Relaxed point defects in AgLuSe2 (Pnma)

Each is one defect in a periodic cell, named by the atoms that it adds and removes. Nearby atoms may have rearranged, and its site needn't be the most stable one. Unless it was free, the lattice is the bulk crystal's, which may come from another functional.

As in place of one Se atom (Ag16AsLu16Se31, charge -1), relaxed in r2SCAN:
64
Lattice="0 8.2597 -6.8992 0 -8.2597 -6.8992 -13.7643 0 0" pbc="T T T"
Se -3.792 1.029 -12.373
Se -7.437 -1.025 -12.338
Se -0.581 -1.037 -11.82
Se -10.695 1.032 -11.773
Ag -5.976 1.032 -10.953
Ag -5.982 -3.102 -10.949
Lu -1.869 -3.102 -10.336
Lu -11.954 -0.982 -10.313
Lu -1.827 1.036 -10.262
Lu -11.953 3.046 -10.314
Ag -7.758 -1.038 -9.74
Ag -7.763 3.107 -9.739
Se -3.097 -5.175 -8.957
Se -13.219 -3.129 -8.884
Se -3.087 -1.056 -8.925
As -13.194 1.033 -8.861
Se -3.088 3.126 -8.927
Se -13.218 5.2 -8.883
Se -6.33 1.034 -8.356
Se -9.971 -5.158 -8.317
Se -6.332 -3.112 -8.349
Se -9.935 -1.048 -8.314
Se -9.939 3.116 -8.314
Se -6.334 5.176 -8.349
Ag -0.788 -0.86 -7.613
Ag -0.778 2.945 -7.631
Ag -0.923 -5.154 -7.511
Ag -0.919 7.235 -7.511
Lu -8.78 -7.225 -6.912
Lu -5 -5.182 -6.876
Lu -8.773 -3.102 -6.894
Lu -5.002 -1.04 -6.896
Lu -8.771 1.036 -6.916
Lu -4.998 3.103 -6.896
Lu -8.774 5.168 -6.894
Lu -5.001 7.239 -6.88
Ag -12.889 -7.218 -6.286
Ag -12.896 -3.063 -6.287
Ag -12.727 1.045 -6.348
Ag -12.895 5.132 -6.285
Se -3.813 -3.101 -5.486
Se -3.81 1.032 -5.494
Se -3.808 5.166 -5.488
Se -7.437 -5.17 -5.437
Se -7.435 -1.034 -5.44
Se -7.432 3.1 -5.442
Se -0.582 -5.153 -4.92
Se -10.704 -3.121 -4.856
Se -0.573 -1.036 -4.935
Se -0.576 3.103 -4.938
Se -10.703 5.186 -4.853
Se -10.641 1.033 -4.813
Ag -5.989 1.033 -4.058
Ag -5.988 -3.096 -4.048
Lu -11.912 -1.048 -3.489
Lu -1.85 1.035 -3.458
Lu -11.916 3.11 -3.489
Lu -1.872 -3.082 -3.434
Ag -7.785 -1.03 -2.843
Ag -7.788 3.1 -2.846
Se -3.097 -1.012 -2.053
Se -13.208 1.035 -1.991
Se -6.339 1.034 -1.459
Se -9.97 -1.035 -1.417

As in place of one Se atom (Ag16AsLu16Se31, charge +1), loosely relaxed in r2SCAN:
64
Lattice="0 8.2597 -6.8992 0 -8.2597 -6.8992 -13.7643 0 0" pbc="T T T"
Se -3.854 1.043 -12.39
Se -7.45 -1.016 -12.335
Se -0.575 -0.994 -11.794
Se -10.684 1.035 -11.778
Ag -6.005 -3.07 -10.982
Ag -6.043 1.058 -10.973
Lu -11.899 -1.052 -10.392
Lu -1.976 1.026 -10.383
Lu -11.86 3.128 -10.375
Lu -1.893 -3.104 -10.338
Ag -7.818 -1.035 -9.728
Ag -7.803 3.103 -9.743
Se -3.064 -5.171 -8.91
Se -13.233 -3.111 -8.887
Se -3.066 -1.04 -8.892
Se -3.05 3.111 -8.897
Se -13.225 5.189 -8.89
As -13.034 1.051 -8.793
Se -6.348 -3.07 -8.377
Se -6.331 1.041 -8.365
Se -6.328 5.161 -8.375
Se -9.969 -5.137 -8.33
Se -10.002 -0.979 -8.306
Se -9.968 3.106 -8.299
Ag -0.792 -0.716 -7.673
Ag -0.813 2.784 -7.628
Ag -0.878 -5.172 -7.479
Ag -0.87 7.238 -7.511
Lu -8.773 -7.205 -6.926
Lu -5.047 -5.146 -6.912
Lu -8.777 -3.071 -6.928
Lu -5.027 -1.034 -6.872
Lu -8.745 1.057 -6.896
Lu -5.023 3.101 -6.881
Lu -8.759 5.185 -6.919
Lu -5.031 7.211 -6.902
Ag -12.836 -7.221 -6.329
Ag -12.912 -3.053 -6.289
Ag -12.794 1.083 -6.253
Ag -12.908 5.148 -6.292
Se -3.806 -3.114 -5.496
Se -3.813 1.032 -5.496
Se -3.808 5.165 -5.486
Se -7.461 -5.138 -5.446
Se -7.449 -1.028 -5.435
Se -7.442 3.119 -5.432
Se -0.586 -1.041 -4.974
Se -0.593 3.115 -4.962
Se -0.556 -5.213 -4.868
Se -10.699 -3.063 -4.893
Se -10.7 5.156 -4.892
Se -10.663 1.045 -4.832
Ag -5.999 -3.089 -4.082
Ag -6.009 1.044 -4.08
Lu -11.914 -1.035 -3.463
Lu -1.891 1.036 -3.457
Lu -11.905 3.122 -3.469
Lu -1.88 -3.069 -3.448
Ag -7.772 -1.041 -2.829
Ag -7.761 3.097 -2.823
Se -3.066 -1.018 -2.022
Se -13.225 1.048 -2.013
Se -6.329 1.036 -1.469
Se -9.967 -1.017 -1.426

As in place of one Se atom (Ag16AsLu16Se31, atomic moments summing to 0.7 μB), loosely relaxed in r2SCAN:
64
Lattice="0 8.2597 -6.8992 0 -8.2597 -6.8992 -13.7643 0 0" pbc="T T T"
Se -3.821 1.039 -12.37
Se -7.447 -1.026 -12.334
Se -0.574 -1.012 -11.796
Se -10.691 1.037 -11.764
Ag -5.996 -3.092 -10.959
Ag -6.013 1.041 -10.96
Lu -11.909 -1.042 -10.373
Lu -11.901 3.117 -10.367
Lu -1.885 -3.103 -10.327
Lu -1.907 1.034 -10.332
Ag -7.791 -1.035 -9.731
Ag -7.785 3.103 -9.734
Se -3.081 -5.171 -8.926
Se -13.228 -3.11 -8.88
Se -3.073 -1.038 -8.904
Se -3.063 3.113 -8.903
Se -13.225 5.197 -8.886
As -13.099 1.042 -8.82
Se -6.339 -3.089 -8.359
Se -6.331 1.036 -8.356
Se -6.33 5.165 -8.358
Se -9.97 -5.151 -8.318
Se -9.978 -1.012 -8.31
Se -9.968 3.104 -8.309
Ag -0.804 -0.764 -7.625
Ag -0.781 2.887 -7.634
Ag -0.893 -5.153 -7.497
Ag -0.897 7.244 -7.5
Lu -8.774 -7.218 -6.915
Lu -5.025 -5.159 -6.888
Lu -8.774 -3.088 -6.915
Lu -5.017 -1.036 -6.874
Lu -8.76 1.045 -6.905
Lu -5.01 3.099 -6.88
Lu -8.766 5.173 -6.911
Lu -5.017 7.221 -6.88
Ag -12.861 -7.211 -6.302
Ag -12.903 -3.051 -6.284
Ag -12.779 1.074 -6.282
Ag -12.904 5.136 -6.29
Se -3.809 -3.105 -5.486
Se -3.812 1.032 -5.49
Se -3.809 5.165 -5.48
Se -7.451 -5.154 -5.437
Se -7.446 -1.031 -5.435
Se -7.44 3.107 -5.436
Se -0.569 -5.179 -4.891
Se -10.696 -3.076 -4.876
Se -0.581 -1.038 -4.945
Se -0.586 3.114 -4.941
Se -10.7 5.156 -4.878
Se -10.656 1.044 -4.822
Ag -5.995 -3.093 -4.061
Ag -5.997 1.035 -4.06
Lu -11.913 -1.034 -3.472
Lu -1.875 1.04 -3.452
Lu -11.918 3.116 -3.467
Lu -1.883 -3.074 -3.432
Ag -7.78 -1.033 -2.835
Ag -7.78 3.097 -2.835
Se -3.083 -1.013 -2.031
Se -13.221 1.041 -1.997
Se -6.331 1.035 -1.455
Se -9.969 -1.028 -1.418

As in place of one Se atom (Ag16AsLu16Se31, charge +3), relaxed in r2SCAN:
64
Lattice="0 8.2597 -6.8992 0 -8.2597 -6.8992 -13.7643 0 0" pbc="T T T"
Se -3.753 0.987 -12.4
Se -7.434 -1.055 -12.296
Se -0.426 -0.951 -11.786
Ag -5.927 -3.092 -11.02
Ag -5.913 1.009 -10.938
Lu -1.89 -3.079 -10.372
Lu -1.939 1.035 -10.287
Lu -11.985 -1.311 -10.106
Lu -12.136 3.188 -10.003
Ag -7.721 3.083 -9.782
Ag -7.716 -1.037 -9.679
Se -3.096 -5.142 -9.021
Se -3.097 -1.063 -8.951
Se -13.19 0.941 -8.86
Se -3.124 3.095 -8.915
Se -13.27 -3.248 -8.8
Se -13.248 5.27 -8.774
Se -6.275 -3.137 -8.424
Se -6.354 1.022 -8.353
Se -9.928 3.063 -8.354
Se -9.993 -5.238 -8.35
Se -9.936 -1.071 -8.278
Se -6.364 5.151 -8.344
Ag -0.913 3.066 -7.559
Ag -0.979 -1.086 -7.459
Ag -0.998 7.322 -7.43
Ag -1.21 -5.073 -7.296
Lu -8.347 -7.298 -6.986
Lu -8.591 -3.109 -6.965
Lu -4.878 -5.165 -6.882
Lu -5.019 -1.038 -6.902
Lu -8.757 1.021 -6.881
Lu -5.047 3.077 -6.871
Lu -8.778 5.148 -6.904
Lu -4.966 7.169 -6.866
Ag -12.898 1.009 -6.251
Ag -13.007 -7.096 -6.158
Ag -12.953 -3.047 -6.161
Ag -12.907 5.153 -6.165
As -10.708 -6.01 -6.122
Se -3.771 1.009 -5.562
Se -7.288 -5.168 -5.478
Se -3.764 -3.059 -5.502
Se -3.752 5.123 -5.53
Se -7.479 -1.09 -5.416
Se -7.481 3.089 -5.396
Se -10.66 -3.768 -5.071
Se -0.601 3.088 -4.972
Se -0.512 -1.065 -4.871
Se -0.616 -5.126 -4.783
Se -10.702 0.962 -4.824
Se -10.665 5.151 -4.785
Ag -5.983 0.941 -4.215
Ag -5.897 -3.081 -4.014
Lu -11.993 3.056 -3.58
Lu -1.931 1.025 -3.481
Lu -1.962 -3.082 -3.386
Lu -12.003 -0.839 -3.249
Ag -7.774 -1.038 -2.803
Ag -7.559 3.004 -2.777
Se -3.103 -0.999 -2.034
Se -13.309 1.116 -1.949
Se -6.113 1.003 -1.585
Se -9.948 -0.958 -1.335

As in place of one Se atom (Ag16AsLu16Se31, charge +2, atomic moments summing to 0.6 μB), loosely relaxed in r2SCAN:
64
Lattice="0 8.2597 -6.8992 0 -8.2597 -6.8992 -13.7643 0 0" pbc="T T T"
Se -3.789 1.005 -12.399
Se -7.498 -0.978 -12.349
As -10.606 1.951 -12.15
Se -0.51 -0.984 -11.794
Ag -5.976 -3.038 -11.049
Ag -5.957 1.026 -10.959
Lu -1.893 -3.097 -10.372
Lu -1.964 1.023 -10.291
Lu -12.001 -1.231 -10.174
Lu -12.144 3.094 -10.021
Ag -7.762 3.092 -9.784
Ag -7.736 -1.023 -9.73
Se -3.074 -5.159 -9.007
Se -3.096 -1.078 -8.94
Se -3.107 3.102 -8.905
Se -13.248 -3.203 -8.84
Se -13.26 0.92 -8.826
Se -13.258 5.254 -8.812
Se -9.858 -5.181 -8.478
Se -6.245 -3.097 -8.44
Se -6.342 1.035 -8.368
Se -6.343 5.151 -8.367
Se -9.95 -1.044 -8.322
Se -9.948 3.079 -8.322
Ag -0.961 -1.125 -7.457
Ag -0.921 3.082 -7.495
Ag -0.911 7.362 -7.48
Ag -1.105 -5.159 -7.348
Lu -8.539 -7.181 -7.095
Lu -8.616 -3.149 -7.056
Lu -4.916 -5.159 -6.906
Lu -5.026 -1.028 -6.892
Lu -8.74 1.018 -6.898
Lu -5.016 3.084 -6.869
Lu -8.748 5.165 -6.919
Lu -5.03 7.217 -6.892
Ag -12.957 -3.137 -6.205
Ag -12.922 1.001 -6.235
Ag -12.927 5.162 -6.216
Ag -12.893 -7.156 -5.987
Se -7.309 -5.145 -5.495
Se -3.773 -3.067 -5.508
Se -3.769 1.012 -5.521
Se -7.45 3.099 -5.461
Se -3.776 5.169 -5.531
Se -7.491 -1.099 -5.447
Se -10.682 -3.847 -5.097
Se -0.496 -1.09 -4.871
Se -10.705 0.928 -4.856
Se -0.542 3.082 -4.913
Se -10.691 5.23 -4.866
Se -0.659 -5.159 -4.802
Ag -5.998 0.962 -4.185
Ag -5.919 -3.081 -4.042
Lu -1.879 1.026 -3.454
Lu -11.841 3.086 -3.542
Lu -1.958 -3.079 -3.393
Lu -12.013 -0.846 -3.238
Ag -7.632 3.083 -2.881
Ag -7.739 -1.036 -2.833
Se -3.081 -0.994 -2.019
Se -13.222 1.141 -1.86
Se -6.179 1.035 -1.571
Se -9.94 -1.007 -1.407
